Relaxed structures: Fm-3m LaS(100) on Cmcm ScGe2(010)

4 cells of LaS(100) on 5 of ScGe2(010), with [01-1] along [10-2]; the film is strained by +4.3% and +1.8% in the plane and −1.0% along its normal. The learned potential PET-MAD placed the film on the substrate, for up to three pairs of terminations. DFT then relaxed up to 6 Å on each side of the interface, with the rest of the substrate held and the rest of the film rigid, and the same atoms of each slab alone.

The interface (40 Ge, 16 La, 16 S and 20 Sc atoms), relaxed in r2SCAN+rVV10:
92
Lattice="-7.5549 3.8681 0 -3.7774 -7.7362 0 0 0 38.4" pbc="T T F"
Sc -8.505 -3.868 6.984
Sc -4.727 -3.867 6.984
Sc -8.505 0.001 6.984
Sc -4.727 0.001 6.984
Sc -0.95 0.001 6.984
Ge -6.616 -5.802 7.203
Ge -2.838 -5.802 7.203
Ge -6.616 -1.934 7.203
Ge -2.838 -1.934 7.203
Ge -6.616 1.934 7.203
Ge -4.723 -5.806 9.036
Ge -8.501 -1.938 9.036
Ge -4.723 -1.938 9.036
Ge -0.946 -1.938 9.036
Ge -4.723 1.93 9.036
Sc -10.39 -3.874 9.769
Sc -6.613 -3.874 9.769
Sc -2.835 -3.874 9.769
Sc -6.613 -0.006 9.769
Sc -2.835 -0.006 9.769
Ge -6.611 -5.802 11.921
Ge -2.833 -5.802 11.921
Ge -6.611 -1.934 11.921
Ge -2.833 -1.934 11.921
Ge -6.611 1.934 11.921
Ge -8.499 -3.868 11.961
Ge -4.722 -3.868 11.961
Ge -8.499 0 11.961
Ge -4.722 0 11.961
Ge -0.944 0 11.961
Sc -4.722 -5.802 14.146
Sc -8.499 -1.934 14.146
Sc -4.722 -1.934 14.146
Sc -0.944 -1.934 14.146
Sc -4.722 1.934 14.146
Ge -10.388 -3.868 14.836
Ge -6.611 -3.868 14.836
Ge -2.833 -3.868 14.836
Ge -6.611 0 14.836
Ge -2.833 0 14.836
Ge -8.489 -3.883 16.496
Ge -4.707 -3.867 16.503
Ge -8.513 -0.003 16.506
Ge -4.732 0.015 16.496
Ge -0.945 0 16.554
Sc -6.584 -5.774 17.223
Sc -10.355 -1.982 17.219
Sc -2.867 -1.889 17.216
Sc -6.637 1.909 17.228
Sc -6.608 -1.935 17.265
Ge -2.833 -3.869 19.108
Ge -4.72 1.932 19.288
Ge -10.414 -3.935 19.389
Ge -6.624 -3.869 19.374
Ge -6.598 0.006 19.37
Ge -2.801 0.066 19.373
Ge -4.62 -5.782 19.604
Ge -4.689 -1.991 19.583
Ge -8.528 -1.877 19.579
Ge -1.052 -1.948 19.611
La -2.829 -3.836 22.129
La -6.605 -1.912 22.101
La -0.939 0.019 22.127
La -4.717 1.968 22.318
S -5.695 -4.785 22.737
S -9.456 -2.92 22.737
S -3.76 -0.886 22.735
S -7.509 0.968 22.737
S -2.827 -3.841 25.362
S -6.605 -1.908 25.381
S -0.939 0.026 25.392
S -4.716 1.961 25.401
La -5.655 -4.805 25.534
La -9.439 -2.866 25.53
La -3.772 -0.947 25.529
La -7.554 0.989 25.534
S -5.661 -4.81 28.404
La -2.827 -3.841 28.414
S -9.439 -2.876 28.404
La -6.604 -1.907 28.414
S -3.773 -0.942 28.404
La -0.938 0.027 28.414
S -7.55 0.992 28.404
La -4.716 1.962 28.414
La -5.661 -4.81 31.172
La -9.439 -2.876 31.172
La -3.773 -0.942 31.172
La -7.55 0.992 31.172
S -2.826 -3.846 31.411
S -6.603 -1.912 31.411
S -0.937 0.022 31.411
S -4.715 1.956 31.411

The strained slab of Fm-3m LaS(100) alone (16 La and 16 S atoms), relaxed in r2SCAN+rVV10:
32
Lattice="-7.5549 3.8681 0 -3.7774 -7.7362 0 0 0 22.4" pbc="T T F"
S -5.657 -4.812 6.753
S -9.435 -2.878 6.752
S -3.769 -0.945 6.752
S -7.546 0.99 6.75
La -2.826 -3.842 6.99
La -6.604 -1.908 6.99
La -0.938 0.025 6.99
La -4.716 1.96 6.991
La -5.66 -4.81 9.751
S -2.827 -3.843 9.757
La -9.437 -2.875 9.751
S -6.604 -1.91 9.757
La -3.77 -0.939 9.751
S -0.938 0.024 9.758
La -7.548 0.993 9.752
S -4.716 1.959 9.757
S -5.661 -4.815 12.643
S -9.438 -2.881 12.643
S -3.772 -0.947 12.643
S -7.549 0.987 12.643
La -2.826 -3.846 12.653
La -6.604 -1.911 12.653
La -0.938 0.022 12.653
La -4.715 1.957 12.653
La -5.661 -4.815 15.41
La -9.438 -2.881 15.41
La -3.772 -0.947 15.41
La -7.549 0.987 15.41
S -2.825 -3.851 15.649
S -6.603 -1.917 15.649
S -0.937 0.017 15.649
S -4.714 1.951 15.649

The interface (40 Ge, 16 La, 16 S and 20 Sc atoms), relaxed in r2SCAN+rVV10:
92
Lattice="-7.5549 3.8681 0 -3.7774 -7.7362 0 0 0 38.4" pbc="T T F"
Ge -6.612 -5.803 7.187
Ge -2.835 -5.803 7.187
Ge -8.494 -3.859 7.195
Ge -4.716 -3.859 7.195
Ge -6.612 -1.935 7.187
Ge -2.835 -1.935 7.187
Ge -8.494 0.009 7.195
Ge -4.716 0.009 7.195
Ge -0.939 0.009 7.195
Ge -6.612 1.933 7.187
Sc -4.723 -5.803 9.463
Sc -8.501 -1.935 9.463
Sc -4.723 -1.935 9.463
Sc -0.946 -1.935 9.463
Sc -4.723 1.933 9.463
Ge -10.387 -3.868 10.049
Ge -6.61 -3.868 10.049
Ge -2.832 -3.868 10.049
Ge -6.61 0 10.049
Ge -2.832 0 10.049
Ge -8.499 -3.868 11.765
Ge -4.722 -3.868 11.765
Ge -8.499 0 11.765
Ge -4.722 0 11.765
Ge -0.944 0 11.765
Sc -6.611 -5.802 12.456
Sc -2.833 -5.802 12.456
Sc -6.611 -1.934 12.456
Sc -2.833 -1.934 12.456
Sc -6.611 1.934 12.456
Ge -10.388 -3.868 14.64
Ge -6.611 -3.868 14.64
Ge -2.833 -3.868 14.64
Ge -6.611 0 14.64
Ge -2.833 0 14.64
Ge -4.722 -5.802 14.681
Ge -8.499 -1.934 14.681
Ge -4.722 -1.934 14.681
Ge -0.944 -1.934 14.681
Ge -4.722 1.934 14.681
Sc -4.763 -3.878 16.822
Sc -8.458 0.009 16.822
Sc -0.945 -0.001 16.832
Sc -8.454 -3.882 16.859
Sc -4.768 0.013 16.859
Ge -10.387 -1.985 17.401
Ge -2.834 -1.884 17.4
Ge -6.611 -1.934 17.463
Ge -6.606 -5.863 17.598
Ge -6.616 1.993 17.598
Ge -4.676 -5.943 19.337
Sc -2.834 -3.868 19.292
Ge -4.839 -1.958 19.279
Ge -8.383 -1.909 19.279
Ge -0.99 -1.794 19.338
Ge -4.722 1.933 19.365
Sc -6.494 -4.011 19.788
Sc -10.204 -3.768 19.819
Sc -3.016 -0.102 19.819
Sc -6.728 0.141 19.791
S -5.732 -4.741 22.416
S -9.506 -2.981 22.413
S -3.703 -0.898 22.414
S -7.48 0.862 22.416
La -2.827 -3.877 22.473
La -6.601 -1.938 22.483
La -0.94 -0.006 22.496
La -4.718 1.93 22.473
La -5.673 -4.818 25.345
S -2.827 -3.874 25.299
La -9.451 -2.921 25.343
S -6.605 -1.941 25.333
La -3.758 -0.96 25.343
S -0.939 -0.006 25.342
La -7.537 0.937 25.345
S -4.716 1.927 25.361
S -5.661 -4.843 28.236
La -2.827 -3.874 28.246
S -9.439 -2.909 28.236
La -6.604 -1.94 28.246
S -3.773 -0.975 28.236
La -0.938 -0.006 28.246
S -7.55 0.959 28.236
La -4.715 1.928 28.246
La -5.661 -4.844 31.004
La -9.439 -2.91 31.004
La -3.772 -0.976 31.004
La -7.55 0.958 31.004
S -2.826 -3.88 31.243
S -6.603 -1.946 31.243
S -0.937 -0.011 31.243
S -4.715 1.922 31.243
